Relaxed structures from a DFT study of CHC adsorbed on W(110)

They can include metastable forms and reference structures, such as a clean host or a free molecule. Learned potentials proposed many of the starting structures, and made any amorphous part.

A slab (C2HW64), relaxed in rev-vdW-DF2 with the first 32 atoms held:
67
Lattice="10.9878 0 0 -3.6626 10.3594 0 0 0 22.5" pbc="T T F"
W 0 0 6
W 2.747 0 6
W 5.494 0 6
W 8.241 0 6
W -0.916 2.59 6
W 1.831 2.59 6
W 4.578 2.59 6
W 7.325 2.59 6
W -1.831 5.18 6
W 0.916 5.18 6
W 3.663 5.18 6
W 6.41 5.18 6
W -2.747 7.769 6
W 0 7.769 6
W 2.747 7.769 6
W 5.494 7.769 6
W 0.916 1.295 8.243
W 3.663 1.295 8.243
W 6.41 1.295 8.243
W 9.156 1.295 8.243
W 0 3.885 8.243
W 2.747 3.885 8.243
W 5.494 3.885 8.243
W 8.241 3.885 8.243
W -0.916 6.475 8.243
W 1.831 6.475 8.243
W 4.578 6.475 8.243
W 7.325 6.475 8.243
W -1.831 9.064 8.243
W 0.916 9.064 8.243
W 3.663 9.064 8.243
W 6.41 9.064 8.243
W 2.744 0.002 10.49
W 8.232 0.004 10.503
W 10.985 0.002 10.486
W 1.83 2.591 10.484
W 4.581 2.584 10.502
W 7.324 2.591 10.497
W 10.066 2.597 10.503
W -1.819 5.195 10.463
W 0.919 5.178 10.491
W 3.667 5.176 10.491
W 6.416 5.179 10.502
W 0.001 7.769 10.495
W 2.75 7.767 10.491
W 5.493 7.771 10.484
W 8.238 7.772 10.49
W 1.821 10.342 10.463
W 3.647 1.298 12.644
W -0.923 6.462 12.645
W 7.317 6.488 12.644
W 0.925 9.076 12.645
W 0.912 1.298 12.656
W 6.397 1.267 12.686
W 9.186 1.274 12.706
W 0.026 3.882 12.659
W 2.735 3.885 12.664
W 8.263 3.906 12.686
W 1.823 6.481 12.661
W 4.574 6.485 12.664
W 3.674 9.04 12.659
W -1.828 9.062 12.652
W 6.405 9.067 12.656
W 5.437 3.925 12.755
C 6.737 3.005 13.979
C 7.875 2.2 14.203
H 8.219 1.958 15.222

A slab (C2HW64), relaxed in rev-vdW-DF2 with the first 32 atoms held:
67
Lattice="10.9878 0 0 -3.6626 10.3594 0 0 0 22.5" pbc="T T F"
W 0 0 6
W 2.747 0 6
W 5.494 0 6
W 8.241 0 6
W -0.916 2.59 6
W 1.831 2.59 6
W 4.578 2.59 6
W 7.325 2.59 6
W -1.831 5.18 6
W 0.916 5.18 6
W 3.663 5.18 6
W 6.41 5.18 6
W -2.747 7.769 6
W 0 7.769 6
W 2.747 7.769 6
W 5.494 7.769 6
W 0.916 1.295 8.243
W 3.663 1.295 8.243
W 6.41 1.295 8.243
W 9.156 1.295 8.243
W 0 3.885 8.243
W 2.747 3.885 8.243
W 5.494 3.885 8.243
W 8.241 3.885 8.243
W -0.916 6.475 8.243
W 1.831 6.475 8.243
W 4.578 6.475 8.243
W 7.325 6.475 8.243
W -1.831 9.064 8.243
W 0.916 9.064 8.243
W 3.663 9.064 8.243
W 6.41 9.064 8.243
W 0.001 0.011 10.476
W 8.231 0.005 10.479
W -0.916 2.591 10.484
W 1.833 2.588 10.495
W 4.579 2.584 10.496
W 7.326 2.59 10.481
W -1.823 5.178 10.481
W 0.922 5.181 10.488
W 3.653 5.175 10.473
W 6.395 5.17 10.481
W -2.746 7.773 10.502
W 0.001 7.772 10.498
W 2.754 7.76 10.505
W 5.495 7.764 10.491
W -0.917 10.352 10.503
W 1.826 10.357 10.491
W 0.908 1.303 12.647
W 2.772 3.908 12.647
W 5.509 3.885 12.636
W 3.644 1.277 12.658
W 6.405 1.291 12.659
W 9.149 1.306 12.655
W 0.015 3.884 12.659
W 8.264 3.88 12.657
W -0.843 6.442 12.666
W 7.449 6.402 12.67
W 1.86 6.488 12.673
W -1.885 9.019 12.72
W 0.886 9.054 12.669
W 3.611 9.112 12.656
W 6.357 9.144 12.664
W 4.654 6.536 12.767
C 6.021 7.404 14.004
C 7.296 7.967 14.258
H 7.765 8.106 15.237
